Relaxed crystal structures

TbFeGe2 (P21/m), relaxed in r2SCAN:
{"group": "P2_1/m", "cell": {"a": 4.319, "b": 4.196, "c": 8.3, "beta": 103.75}, "sites": [["Tb", "2e", 0.1366, 0.25, 0.2149], ["Fe", "2e", 0.37, 0.25, 0.6231], ["Ge", "2e", 0.4242, 0.25, 0.906], ["Ge", "2e", 0.7988, 0.25, 0.4994]]}

FePt2Cu (P4/mmm), relaxed in r2SCAN:
{"group": "P4/mmm", "cell": {"a": 3.933, "c": 3.539}, "sites": [["Fe", "1a", 0, 0, 0], ["Pt", "2e", 0, 0.5, 0.5], ["Cu", "1c", 0.5, 0.5, 0]]}

Co2FeGa (Fm-3m), relaxed in r2SCAN:
{"group": "Fm-3m", "cell": {"a": 5.671}, "sites": [["Co", "8c", 0.25, 0.25, 0.25], ["Fe", "4a", 0, 0, 0], ["Ga", "4b", 0.5, 0.5, 0.5]]}

FeCo2B (Pnma), relaxed in r2SCAN:
{"group": "Pnma", "cell": {"a": 5.255, "b": 6.524, "c": 4.44}, "sites": [["Fe", "4c", 0.0196, 0.25, 0.1228], ["Co", "8d", 0.1786, 0.0523, 0.656], ["B", "4c", 0.3886, 0.25, 0.9202]]}

Co2FeAl (Fm-3m), relaxed in r2SCAN:
{"group": "Fm-3m", "cell": {"a": 5.659}, "sites": [["Co", "8c", 0.25, 0.25, 0.25], ["Fe", "4a", 0, 0, 0], ["Al", "4b", 0.5, 0.5, 0.5]]}
